Relaxed structures: Fdd2 Ba3P4(110) on F-43m InP(110)

2 cells of Ba3P4(110) on 6 of InP(110), with [1-10] along [001]; the film is strained by +1.0% and +0.2% in the plane and −0.3% along its normal. The learned potential PET-MAD placed the film on the substrate, for up to three pairs of terminations. DFT then relaxed up to 6 Å on each side of the interface, with the rest of the substrate held and the rest of the film rigid, and the same atoms of each slab alone.

The interface (48 Ba, 66 In and 130 P atoms), relaxed in r2SCAN+rVV10:
244
Lattice="0 11.772 0 -12.4861 0 0 0 0 60.48" pbc="T T F"
P -10.407 4.235 7.435
P -6.245 4.235 7.435
P -2.083 4.235 7.435
P -10.407 10.121 7.435
P -6.245 10.121 7.435
P -2.083 10.121 7.435
In -8.327 5.468 8.096
In -4.165 5.468 8.096
In -0.003 5.468 8.096
In -8.327 11.354 8.096
In -4.165 11.354 8.096
In -0.003 11.354 8.096
In -10.403 2.93 9.655
In -6.24 2.93 9.655
In -2.079 2.93 9.655
In -10.403 8.816 9.655
In -6.24 8.816 9.655
In -2.079 8.816 9.655
P -12.484 1.466 9.755
P -8.322 1.466 9.755
P -4.16 1.466 9.755
P -12.484 7.352 9.755
P -8.322 7.352 9.755
P -4.16 7.352 9.755
P -10.404 4.383 11.789
P -6.242 4.383 11.789
P -2.08 4.383 11.789
In -12.484 5.865 11.849
In -8.322 5.865 11.849
In -4.16 5.865 11.849
P -10.404 10.269 11.789
P -6.242 10.269 11.789
P -2.08 10.269 11.789
In -12.484 11.752 11.849
In -8.322 11.752 11.849
In -4.16 11.752 11.849
P -8.324 1.472 13.895
P -4.162 1.472 13.895
P 0 1.472 13.895
In -10.405 2.943 13.895
In -6.243 2.943 13.895
In -2.081 2.943 13.895
P -8.324 7.358 13.895
P -4.162 7.358 13.895
P 0 7.358 13.895
In -10.405 8.829 13.895
In -6.243 8.829 13.895
In -2.081 8.829 13.895
In -8.324 0 15.976
In -4.162 0 15.976
In 0 0 15.976
P -10.405 4.415 15.976
P -6.243 4.415 15.976
P -2.081 4.415 15.976
In -8.324 5.886 15.976
In -4.162 5.886 15.976
In 0 5.886 15.976
P -10.405 10.3 15.976
P -6.243 10.3 15.976
P -2.081 10.3 15.976
P -8.324 1.472 18.057
P -4.162 1.472 18.057
P 0 1.472 18.057
In -10.405 2.943 18.057
In -6.243 2.943 18.057
In -2.081 2.943 18.057
P -8.324 7.358 18.057
P -4.162 7.358 18.057
P 0 7.358 18.057
In -10.405 8.829 18.057
In -6.243 8.829 18.057
In -2.081 8.829 18.057
In -8.324 0 20.138
In -4.162 0 20.138
In 0 0 20.138
P -10.405 4.415 20.138
P -6.243 4.415 20.138
P -2.081 4.415 20.138
In -8.324 5.886 20.138
In -4.162 5.886 20.138
In 0 5.886 20.138
P -10.405 10.3 20.138
P -6.243 10.3 20.138
P -2.081 10.3 20.138
P -8.324 1.472 22.219
P -4.162 1.472 22.219
P 0 1.472 22.219
In -10.405 2.943 22.219
In -6.243 2.943 22.219
In -2.081 2.943 22.219
P -8.324 7.358 22.219
P -4.162 7.358 22.219
P 0 7.358 22.219
In -10.405 8.829 22.219
In -6.243 8.829 22.219
In -2.081 8.829 22.219
In -8.353 5.834 24.237
In -4.153 5.816 24.232
P -6.25 10.343 24.243
In -12.477 0.012 24.318
In -8.351 0.022 24.327
In -4.148 0.007 24.302
P -10.42 4.354 24.346
P -6.253 4.368 24.334
P -2.053 4.386 24.31
In -12.461 5.89 24.299
P -10.411 10.296 24.333
P -2.071 10.293 24.323
P -8.386 7.433 26.235
P -4.143 7.371 26.245
In -6.248 8.785 26.236
P -12.475 1.443 26.448
P -4.171 1.455 26.441
In -2.062 2.901 26.4
P -12.424 7.423 26.378
In -2.058 8.843 26.445
P -8.338 1.405 26.482
In -10.387 2.919 26.5
In -6.291 2.901 26.462
In -10.396 9.008 26.564
In -8.326 5.587 27.873
In -4.237 5.595 27.982
In -12.421 5.585 28.085
In -4.197 11.334 28.143
P -6.266 9.997 28.396
P -2.106 4.382 28.487
In -0.106 11.703 28.506
P -6.288 4.325 28.616
In -8.243 11.653 28.576
P -10.342 4.309 28.694
P -2.106 10.065 28.659
P -10.402 10.24 28.777
P -6.916 0.789 30.638
P -0.186 1.03 30.814
Ba -0.069 9.482 31.215
Ba -8.154 3.601 31.261
Ba -6.932 9.41 31.371
Ba -1.794 3.599 31.487
P -1.786 0.428 32.283
P -0.124 6.296 32.323
P -8.177 0.464 32.439
P -5.103 4.496 32.396
P -6.453 6.263 32.36
P -11.346 4.487 32.498
Ba -4.964 1.123 33.077
Ba -11.145 1.156 33.365
Ba -3.394 6.898 33.376
Ba -9.614 6.815 33.517
P -5.053 9.5 33.99
P -6.448 7.748 34.117
P -0.196 7.808 34.055
P -11.19 9.493 34.078
P -1.807 1.741 34.171
P -8.027 1.859 34.203
Ba -1.852 10.44 35.1
Ba -6.513 4.635 35.242
Ba -8.066 10.474 35.154
Ba -0.33 4.66 35.281
P -6.567 1.467 35.857
P -0.443 1.472 35.944
P -9.749 5.476 36.358
P -3.506 5.476 36.358
Ba -9.68 2.294 36.99
Ba -3.437 2.294 36.99
Ba -11.233 8.275 37.112
Ba -4.99 8.275 37.112
P -11.143 5.161 38.062
P -4.899 5.161 38.062
P -8.187 9.209 38.108
P -1.944 9.209 38.108
P -9.581 10.944 38.139
P -3.338 10.944 38.139
Ba -8.034 5.838 38.988
Ba -1.791 5.838 38.988
Ba -6.471 11.724 38.991
Ba -0.228 11.724 38.991
P -9.574 0.729 39.844
P -3.331 0.729 39.844
P -8.19 2.468 39.867
P -1.947 2.468 39.867
P -11.137 6.521 39.924
P -4.894 6.521 39.924
Ba -11.239 3.397 40.863
Ba -4.996 3.397 40.863
Ba -9.675 9.377 40.986
Ba -3.432 9.377 40.986
P -9.747 6.19 41.625
P -3.504 6.19 41.625
P -6.628 10.166 42.092
P -0.384 10.166 42.092
Ba -6.559 6.984 42.724
Ba -0.316 6.984 42.724
Ba -8.111 1.192 42.847
Ba -1.868 1.192 42.847
P -11.308 2.127 43.842
P -5.065 2.127 43.842
P -8.021 9.85 43.796
P -1.778 9.85 43.796
P -6.459 3.861 43.873
P -0.216 3.861 43.873
Ba -9.592 4.641 44.725
Ba -3.349 4.641 44.725
Ba -11.155 10.527 44.722
Ba -4.912 10.527 44.722
P -6.452 5.418 45.578
P -0.209 5.418 45.578
P -11.312 7.157 45.601
P -5.069 7.157 45.601
P -8.016 11.211 45.658
P -1.773 11.211 45.658
Ba -8.118 8.087 46.598
Ba -1.875 8.087 46.598
Ba -6.553 2.295 46.72
Ba -0.31 2.295 46.72
P -6.626 10.88 47.359
P -0.382 10.88 47.359
P -9.749 3.084 47.826
P -3.506 3.084 47.826
Ba -9.654 11.688 48.477
Ba -3.411 11.688 48.477
Ba -11.23 5.839 48.566
Ba -4.987 5.839 48.566
P -11.164 2.742 49.519
P -4.921 2.742 49.519
P -9.588 8.543 49.638
P -3.345 8.543 49.638
P -8.125 6.83 49.704
P -1.882 6.83 49.704
Ba -6.514 9.501 50.192
Ba -0.271 9.501 50.192
Ba -8.098 3.387 50.544
Ba -1.855 3.387 50.544
P -8.238 0.018 51.395
P -1.995 0.018 51.395
P -11.276 4.13 51.369
P -5.033 4.13 51.369
P -9.576 10.005 51.423
P -3.333 10.005 51.423
Ba -11.155 1.051 52.328
Ba -4.912 1.051 52.328
Ba -9.762 6.82 52.34
Ba -3.519 6.82 52.34
P -9.93 3.796 53.057
P -3.687 3.796 53.057

The strained slab of Fdd2 Ba3P4(110) alone (48 Ba and 64 P atoms), relaxed in r2SCAN+rVV10:
112
Lattice="0 11.772 0 -12.4861 0 0 0 0 35.84" pbc="T T F"
P -6.741 0.732 6.747
P -0.5 0.735 6.746
Ba -8.01 3.47 7.422
Ba -1.773 3.472 7.425
Ba -6.663 9.516 7.422
Ba -0.412 9.519 7.421
P -6.431 6.304 8.337
P -0.189 6.304 8.336
P -8.137 0.448 8.4
P -1.893 0.447 8.4
P -11.368 4.49 8.383
P -5.122 4.491 8.382
Ba -4.968 1.139 9.262
Ba -11.211 1.151 9.259
Ba -9.636 6.794 9.537
Ba -3.393 6.798 9.536
P -6.469 7.75 10.123
P -0.225 7.751 10.122
P -11.244 9.458 10.057
P -5.006 9.46 10.057
P -8.016 1.77 10.281
P -1.774 1.768 10.282
Ba -8.097 10.468 11.197
Ba -1.85 10.468 11.197
Ba -6.539 4.603 11.283
Ba -0.299 4.604 11.284
P -6.602 1.47 12.02
P -0.358 1.471 12.019
P -9.754 5.418 12.409
P -3.511 5.418 12.409
Ba -9.685 2.236 13.041
Ba -3.442 2.236 13.041
Ba -11.238 8.216 13.164
Ba -4.995 8.216 13.164
P -11.147 5.102 14.113
P -4.904 5.102 14.113
P -8.191 9.151 14.159
P -1.948 9.151 14.159
P -9.585 10.885 14.19
P -3.342 10.885 14.19
Ba -8.038 5.779 15.039
Ba -1.795 5.779 15.039
Ba -6.475 11.665 15.042
Ba -0.232 11.665 15.042
P -9.579 0.67 15.895
P -3.336 0.67 15.895
P -8.195 2.409 15.918
P -1.952 2.409 15.918
P -11.142 6.463 15.975
P -4.899 6.463 15.975
Ba -11.244 3.339 16.915
Ba -5.001 3.339 16.915
Ba -9.679 9.319 17.037
Ba -3.436 9.319 17.037
P -9.752 6.132 17.676
P -3.509 6.132 17.676
P -6.632 10.108 18.143
P -0.389 10.108 18.143
Ba -6.563 6.926 18.776
Ba -0.32 6.926 18.776
Ba -8.116 1.134 18.898
Ba -1.873 1.134 18.898
P -8.025 9.792 19.847
P -1.782 9.792 19.847
P -11.313 2.068 19.893
P -5.07 2.068 19.893
P -6.464 3.803 19.924
P -0.221 3.803 19.924
Ba -9.597 4.583 20.776
Ba -3.354 4.583 20.776
Ba -11.16 10.469 20.774
Ba -4.917 10.469 20.774
P -6.457 5.36 21.629
P -0.214 5.36 21.629
P -11.316 7.099 21.653
P -5.073 7.099 21.653
P -8.021 11.152 21.709
P -1.778 11.152 21.709
Ba -8.122 8.028 22.649
Ba -1.879 8.028 22.649
Ba -6.558 2.237 22.771
Ba -0.315 2.237 22.771
P -6.63 10.821 23.41
P -0.387 10.821 23.41
P -9.754 3.025 23.877
P -3.511 3.025 23.877
Ba -9.659 11.63 24.528
Ba -3.416 11.63 24.528
Ba -11.235 5.781 24.617
Ba -4.992 5.781 24.617
P -11.168 2.684 25.57
P -4.925 2.684 25.57
P -9.592 8.485 25.69
P -3.349 8.485 25.69
P -8.13 6.772 25.756
P -1.887 6.772 25.756
Ba -6.519 9.442 26.243
Ba -0.275 9.442 26.243
Ba -8.102 3.328 26.595
Ba -1.859 3.328 26.595
P -11.281 4.072 27.42
P -5.038 4.072 27.42
P -8.243 11.732 27.446
P -2 11.732 27.446
P -9.581 9.947 27.474
P -3.337 9.947 27.474
Ba -11.159 0.992 28.379
Ba -4.917 0.992 28.379
Ba -9.767 6.762 28.391
Ba -3.524 6.762 28.391
P -9.934 3.737 29.108
P -3.691 3.737 29.108
